Relaxed surfaces of PtNi2Co3 (C2)

Miller indices refer to the conventional cell with roughly a = 4.4 Å, b = 7.6 Å, c = 8.2 Å, beta = 89.5°. A slab's termination, or an adsorbate's site, needn't be the most stable one. Unless it was free, the lattice is the bulk crystal's, which may come from another functional.

A (130) slab (24 Co, 16 Ni and 8 Pt atoms, net moment 58.7 μB), relaxed in RPBE with the first 24 atoms held:
48
Lattice="7.7695 0 0 -0.0775 8.378 0 0 0 21.7128" pbc="T T F"
Ni 1.919 1.105 5.923
Pt 7.07 1.126 5.857
Co 4.529 1.054 5.952
Co 7.09 5.142 6.076
Ni 1.933 5.18 6.056
Co 4.494 5.222 6.076
Pt 0.61 7.29 6.533
Ni 3.222 3.171 6.581
Ni 3.211 7.3 6.552
Co 5.754 7.278 6.601
Co 0.639 3.158 6.662
Co 5.746 3.182 6.664
Co 0.631 1.114 8.112
Pt 3.209 1.096 8.098
Ni 5.819 1.087 8.102
Co 3.193 5.164 8.129
Ni 5.822 5.179 8.133
Co 0.622 5.169 8.159
Ni 7.076 3.175 8.843
Co 1.884 3.185 8.874
Co 4.509 3.191 8.875
Co 1.901 7.241 8.874
Pt 4.509 7.258 8.878
Ni 7.085 7.267 8.863
Pt 7.096 1.082 10.349
Ni 1.961 1.071 10.377
Co 4.52 1.09 10.382
Ni 1.953 5.174 10.373
Co 4.522 5.167 10.409
Co 7.085 5.157 10.354
Ni 3.21 3.146 11.055
Co 0.644 3.182 11.058
Co 5.778 3.17 11.078
Co 5.793 7.236 11.124
Pt 0.629 7.253 11.095
Ni 3.214 7.281 11.107
Co 0.627 1.058 12.624
Co 0.621 5.169 12.596
Co 3.215 5.16 12.56
Ni 5.86 5.179 12.62
Ni 5.853 1.041 12.671
Pt 3.217 1.062 12.704
Ni 7.124 3.12 13.148
Co 1.866 3.187 13.14
Co 4.556 3.185 13.127
Co 1.911 7.199 13.274
Ni 7.096 7.29 13.281
Pt 4.522 7.223 13.351

A (130) slab with O added as an adsorbate (24 Co, 16 Ni, 1 O and 8 Pt atoms, net moment 59.6 μB), relaxed in RPBE with the first 24 atoms held:
49
Lattice="7.7695 0 0 -0.0775 8.378 0 0 0 21.7128" pbc="T T F"
Co 1.916 7.207 5.93
Pt 4.524 7.229 5.87
Ni 7.093 7.295 5.928
Ni 7.118 3.12 6.027
Co 1.872 3.185 6.04
Co 4.55 3.184 6.064
Pt 3.217 1.062 6.533
Ni 5.855 1.042 6.552
Co 0.627 1.061 6.59
Co 0.621 5.167 6.596
Co 3.213 5.162 6.644
Ni 5.858 5.18 6.584
Co 0.634 3.179 8.1
Ni 3.201 3.163 8.132
Co 5.777 3.173 8.102
Pt 0.634 7.246 8.098
Co 5.795 7.229 8.101
Ni 3.209 7.255 8.112
Ni 1.946 5.168 8.843
Co 4.516 5.157 8.816
Co 7.086 5.152 8.846
Ni 1.943 1.075 8.873
Co 4.525 1.102 8.863
Pt 7.103 1.084 8.878
Co 1.879 3.188 10.335
Co 4.507 3.178 10.327
Ni 7.087 3.171 10.375
Co 1.887 7.235 10.356
Pt 4.519 7.255 10.355
Ni 7.095 7.277 10.4
Co 0.608 5.191 11.038
Ni 5.819 5.167 11.039
Co 0.638 1.097 11.101
Pt 3.2 1.086 11.097
Ni 5.833 1.062 11.108
Co 3.2 5.163 11.054
Co 0.653 3.171 12.54
Co 5.734 3.155 12.503
Ni 3.2 3.164 12.592
Ni 3.186 7.314 12.634
Pt 0.639 7.309 12.677
Co 5.718 7.348 12.721
Ni 1.936 5.172 13.128
Co 4.525 1.081 13.249
Co 4.447 5.145 13.179
Co 7.104 5.116 13.174
Ni 1.928 1.12 13.289
Pt 7.09 1.157 13.35
O 5.757 6.048 14.125

A (130) slab with O added as an adsorbate (24 Co, 16 Ni, 1 O and 8 Pt atoms, net moment 59.6 μB), relaxed in RPBE with the first 24 atoms held:
49
Lattice="7.7695 0 0 -0.0775 8.378 0 0 0 21.7128" pbc="T T F"
Ni 1.919 1.105 5.923
Pt 7.07 1.126 5.857
Co 4.529 1.054 5.952
Co 7.09 5.142 6.076
Ni 1.933 5.18 6.056
Co 4.494 5.222 6.076
Pt 0.61 7.29 6.533
Ni 3.222 3.171 6.581
Ni 3.211 7.3 6.552
Co 5.754 7.278 6.601
Co 0.639 3.158 6.662
Co 5.746 3.182 6.664
Co 0.631 1.114 8.112
Pt 3.209 1.096 8.098
Ni 5.819 1.087 8.102
Co 3.193 5.164 8.129
Ni 5.822 5.179 8.133
Co 0.622 5.169 8.159
Ni 7.076 3.175 8.843
Co 1.884 3.185 8.874
Co 4.509 3.191 8.875
Co 1.901 7.241 8.874
Pt 4.509 7.258 8.878
Ni 7.085 7.267 8.863
Co 7.088 5.155 10.349
Ni 1.955 1.072 10.388
Co 4.525 1.09 10.37
Pt 7.112 1.08 10.365
Ni 1.956 5.178 10.37
Co 4.523 5.172 10.403
Ni 3.21 3.148 11.038
Co 0.65 3.18 11.048
Co 5.778 3.172 11.066
Pt 0.626 7.247 11.088
Co 5.8 7.235 11.128
Ni 3.2 7.274 11.112
Ni 5.826 1.053 12.642
Co 0.627 5.148 12.571
Co 3.222 5.147 12.56
Ni 5.857 5.181 12.603
Pt 3.257 1.073 12.671
Co 0.605 1.046 12.761
Ni 7.113 3.13 13.131
Co 1.87 3.176 13.116
Co 4.558 3.194 13.113
Co 1.909 7.208 13.341
Pt 4.497 7.197 13.335
Ni 7.044 7.236 13.378
O 0.615 8.21 14.229

A (130) slab with O added as an adsorbate (24 Co, 16 Ni, 1 O and 8 Pt atoms, net moment 59.9 μB), relaxed in RPBE with the first 24 atoms held:
49
Lattice="7.7695 0 0 -0.0775 8.378 0 0 0 21.7128" pbc="T T F"
Ni 1.919 1.105 5.923
Pt 7.07 1.126 5.857
Co 4.529 1.054 5.952
Co 7.09 5.142 6.076
Ni 1.933 5.18 6.056
Co 4.494 5.222 6.076
Pt 0.61 7.29 6.533
Ni 3.222 3.171 6.581
Ni 3.211 7.3 6.552
Co 5.754 7.278 6.601
Co 0.639 3.158 6.662
Co 5.746 3.182 6.664
Co 0.631 1.114 8.112
Pt 3.209 1.096 8.098
Ni 5.819 1.087 8.102
Co 3.193 5.164 8.129
Ni 5.822 5.179 8.133
Co 0.622 5.169 8.159
Ni 7.076 3.175 8.843
Co 1.884 3.185 8.874
Co 4.509 3.191 8.875
Co 1.901 7.241 8.874
Pt 4.509 7.258 8.878
Ni 7.085 7.267 8.863
Pt 7.095 1.081 10.339
Ni 1.959 1.078 10.368
Co 4.522 1.098 10.375
Ni 1.96 5.168 10.386
Co 4.513 5.162 10.425
Co 7.084 5.15 10.35
Ni 3.212 3.143 11.071
Co 0.648 3.174 11.065
Co 5.774 3.165 11.088
Ni 3.217 7.246 11.11
Co 5.798 7.236 11.114
Pt 0.631 7.257 11.082
Co 0.624 1.07 12.615
Co 0.587 5.167 12.567
Co 3.176 5.197 12.647
Ni 5.88 5.187 12.599
Pt 3.212 1.039 12.661
Ni 5.861 1.052 12.662
Co 1.808 3.15 13.249
Co 4.618 3.14 13.219
Ni 7.113 3.107 13.152
Co 1.9 7.235 13.26
Pt 4.555 7.25 13.339
Ni 7.108 7.295 13.274
O 3.232 3.999 14.14
